Relaxed surfaces of ZrPtGe (P-62m)

Miller indices refer to the conventional cell with roughly a = 6.7 Å, c = 4.0 Å. A slab's termination, or an adsorbate's site, needn't be the most stable one. Unless it was free, the lattice is the bulk crystal's, which may come from another functional.

A (11-21) slab (15 Ge, 15 Pt and 15 Zr atoms), relaxed in r2SCAN with the first 15 atoms held:
45
Lattice="7.8079 0 0 -0.9322 7.752 0 0 0 26.5207" pbc="T T F"
Zr 4.173 1.074 11.116
Zr 0.568 4.272 11.116
Ge 6.876 1.883 11.34
Ge 1.049 7.051 11.34
Ge 4.953 5.584 12.62
Pt 3.203 3.612 12.674
Zr 1.26 1.421 13.068
Pt 6.117 0.387 13.233
Pt -0.347 6.119 13.233
Zr 6.155 3.308 13.676
Zr 2.55 6.506 13.676
Ge 3.962 1.533 13.9
Ge 1.049 4.117 13.9
Ge 0.058 0.066 15.18
Pt 5.185 5.845 15.234
Ge 1.201 1.354 7.489
Pt 6.426 7.244 7.847
Zr 4.232 4.772 8.11
Ge 6.952 4.8 8.298
Ge 3.935 7.475 8.298
Pt 3.543 1.829 8.398
Pt 1.393 3.736 8.398
Zr 6.371 2.12 8.588
Zr 1.344 6.578 8.588
Pt 1.256 1.416 10.18
Ge 3.143 3.544 10.184
Zr 6.166 6.952 10.422
Pt 5.723 4.087 10.635
Pt 3.374 6.17 10.635
Zr 3.191 3.598 15.697
Pt 2.548 0.669 15.783
Pt 0.36 2.609 15.783
Zr 5.468 0.951 16.256
Zr 0.292 5.543 16.256
Ge 5.969 3.739 16.375
Ge 3 6.373 16.375
Pt 0.081 0.091 17.969
Ge 1.909 2.152 17.97
Pt 4.389 2.806 18.187
Pt 2.262 4.693 18.187
Zr 5.132 5.787 18.164
Zr 7.225 3.074 18.669
Zr 2.19 7.541 18.669
Ge 5.687 0.742 19.148
Ge 0.057 5.734 19.148

A (20-21) slab (30 Ge, 30 Pt and 30 Zr atoms), relaxed in r2SCAN with the first 28 atoms held:
90
Lattice="10.3619 0 0 -4.3905 12.7554 0 0 0 26.7241" pbc="T T F"
Zr 9.275 1.721 11.428
Ge 0.79 3.839 11.408
Zr 7.08 8.099 11.428
Ge -1.405 10.216 11.408
Pt 6.543 0.394 12.19
Pt 4.348 6.772 12.19
Ge 0.79 0.272 12.971
Zr 1.378 6.136 12.952
Ge -1.405 6.65 12.971
Zr -0.818 12.514 12.952
Pt -0.833 4.209 13.313
Pt -3.028 10.587 13.313
Pt 4.828 2.591 13.411
Ge 7.464 2.569 13.362
Zr 6.559 5.2 13.362
Ge 5.269 8.947 13.362
Pt 2.632 8.969 13.411
Zr 4.363 11.578 13.362
Zr 1.899 2.749 13.773
Ge 3.776 4.866 13.753
Zr -0.296 9.127 13.773
Ge 1.581 11.244 13.753
Pt 9.529 1.422 14.534
Pt 7.334 7.799 14.534
Zr 6.559 0.786 15.296
Ge 3.776 1.3 15.316
Zr 4.363 7.164 15.296
Ge 1.581 7.677 15.316
Pt -3.733 11.201 8.005
Ge 2.96 4.7 8.127
Ge 0.856 11.105 8.127
Ge 1.653 0.666 8.388
Zr 3.638 10.502 8.448
Zr 5.695 4.054 8.487
Ge -0.578 7.004 8.561
Ge 5.93 8.926 8.588
Zr -1.55 9.589 8.699
Pt 9.336 0.568 8.849
Ge 8.21 2.836 8.767
Zr 0.658 3.154 8.757
Pt 3.678 2.369 8.875
Pt 1.474 8.782 8.893
Pt 7.303 6.89 8.952
Zr 6.391 0.675 9.122
Zr 4.106 7.001 9.13
Pt 1.274 5.793 9.771
Pt -0.816 12.174 9.807
Zr -1.564 5.07 10.498
Zr -3.772 11.499 10.576
Ge 5.989 5.617 10.677
Ge 3.798 12.005 10.694
Pt 4.576 9.574 10.91
Pt 1.809 1.482 11.001
Ge 4.537 1.535 11.041
Pt 6.723 3.195 10.959
Zr 3.555 4.206 11.031
Ge 2.351 7.893 11.031
Zr 1.373 10.593 11.008
Pt -0.299 7.93 11.11
Pt 2.119 5.192 15.619
Ge 0.058 3.516 15.69
Zr -0.826 6.265 15.706
Ge -2.144 9.953 15.675
Pt 0.039 11.578 15.733
Zr -3.035 12.645 15.705
Pt 7.67 3.522 15.763
Pt 5.423 9.859 15.815
Ge 6.752 5.88 16.048
Ge 4.546 12.258 16.026
Zr 2.656 10.143 16.146
Zr 4.872 3.721 16.22
Pt -0.054 8.875 16.925
Pt 2.164 2.529 16.97
Zr 9.463 1.738 17.596
Zr 7.387 8.14 17.597
Pt 0.218 4.741 17.834
Pt 4.958 6.083 17.783
Pt -2.033 11.135 17.842
Ge 6.696 2.317 17.946
Pt 2.816 12.593 17.868
Zr 4.259 0.847 17.971
Zr 2.118 7.25 18.019
Ge 2.942 4.622 18.158
Zr 7.935 4.83 18.242
Ge 4.765 8.524 18.154
Ge 0.639 11.039 18.341
Zr 5.585 11.171 18.277
Ge 1.434 0.617 18.582
Ge -0.66 7.001 18.61
Pt 2.798 9.887 18.71

A (10-10) slab (9 Ge, 9 Pt and 9 Zr atoms), relaxed in r2SCAN with the first 9 atoms held:
27
Lattice="3.933 0 0 0 6.745 0 0 0 31.0022" pbc="T T F"
Pt 0 1.615 13.341
Ge 1.967 3.372 13.341
Zr 1.967 6.155 13.341
Pt 0 4.251 14.863
Ge 0 0 15.288
Zr 1.967 1.981 15.751
Zr 1.967 5.354 16.773
Ge 0 3.372 17.235
Pt 0 0.879 17.661
Ge 1.967 0.13 7.265
Zr 1.967 2.875 7.621
Pt 0 5.009 7.758
Pt 0 0.824 8.948
Ge 0 3.262 9.517
Zr 1.967 5.409 9.817
Zr 1.967 1.971 10.954
Ge 0 0.02 11.381
Pt 0 4.298 11.791
Pt 0 5.081 19.129
Ge 1.967 0.054 19.231
Zr 1.967 2.822 19.178
Pt 0 0.836 20.811
Ge 0 3.356 21.016
Zr 1.967 5.493 21.763
Zr 1.967 2.063 22.655
Ge 0 0.154 23.314
Pt 0 4.273 23.278

A (10-11) slab (24 Ge, 24 Pt and 24 Zr atoms), relaxed in r2SCAN with the first 26 atoms held:
72
Lattice="7.8079 0 0 1.9812 12.1666 0 0 0 28.0497" pbc="T T F"
Ge 6.876 3.293 11.85
Ge 3.962 9.376 11.85
Ge 2.972 1.423 12.394
Zr 1.77 3.932 12.394
Ge 7.866 7.507 12.394
Zr 6.665 10.016 12.394
Ge 3.962 5.637 12.937
Ge 8.857 11.72 12.937
Pt 4.721 3.235 13.175
Pt 1.808 9.318 13.175
Zr 6.665 5.389 13.739
Zr 3.751 11.472 13.739
Pt 4.721 0.313 14.025
Pt 1.808 6.396 14.025
Zr 7.356 1.981 14.31
Zr 4.443 8.064 14.31
Pt 2.444 2.145 14.875
Pt 7.339 8.228 14.875
Ge 1.049 4.242 15.112
Ge 5.943 10.325 15.112
Ge 4.953 2.372 15.656
Zr 3.751 4.881 15.656
Ge 2.04 8.455 15.656
Zr 8.646 10.965 15.656
Ge 1.049 0.502 16.2
Ge 5.943 6.586 16.2
Ge 1.07 1.148 7.986
Zr 3.638 0.123 8.144
Zr 8.655 6.421 8.109
Ge 2.2 8.649 8.178
Pt 3.22 10.879 8.222
Ge 4.955 2.432 8.508
Ge 6.091 5.825 8.505
Pt 6.627 0.337 8.73
Pt 3.678 6.5 8.742
Zr 7.494 3.184 9.142
Zr 4.935 8.864 9.283
Ge 7.069 10.6 9.537
Ge 2.016 4.555 9.604
Pt 2.76 2.155 9.86
Pt 8.024 8.362 9.955
Zr 4.684 4.429 10.502
Zr 1.908 10.605 10.484
Pt 4.859 11.534 10.738
Pt 7.555 5.573 10.75
Zr 5.403 1.02 11.05
Zr 2.49 7.083 11.044
Pt 0.511 1.186 11.624
Pt 5.417 7.298 11.701
Pt 6.66 4.159 16.357
Pt 3.823 10.218 16.488
Zr 3.75 0.248 16.992
Zr 8.637 6.312 17.036
Pt 6.661 1.366 17.274
Pt 3.729 7.294 17.299
Zr 1.486 2.891 17.54
Zr 6.329 8.969 17.593
Pt 4.384 2.908 18.179
Pt 9.102 8.884 18.193
Ge 7.978 11.135 18.418
Ge 3.063 4.978 18.479
Zr 5.745 5.543 18.801
Zr 2.699 12.121 18.88
Ge 3.597 9.566 19.149
Pt 8.371 4.994 19.307
Pt 5.517 11.121 19.308
Ge 7.21 2.774 19.484
Ge 2.807 1.526 19.61
Zr 2.56 7.102 19.944
Pt 5.327 7.992 19.885
Zr 5.346 0.978 20.014
Ge 7.737 7.448 19.981
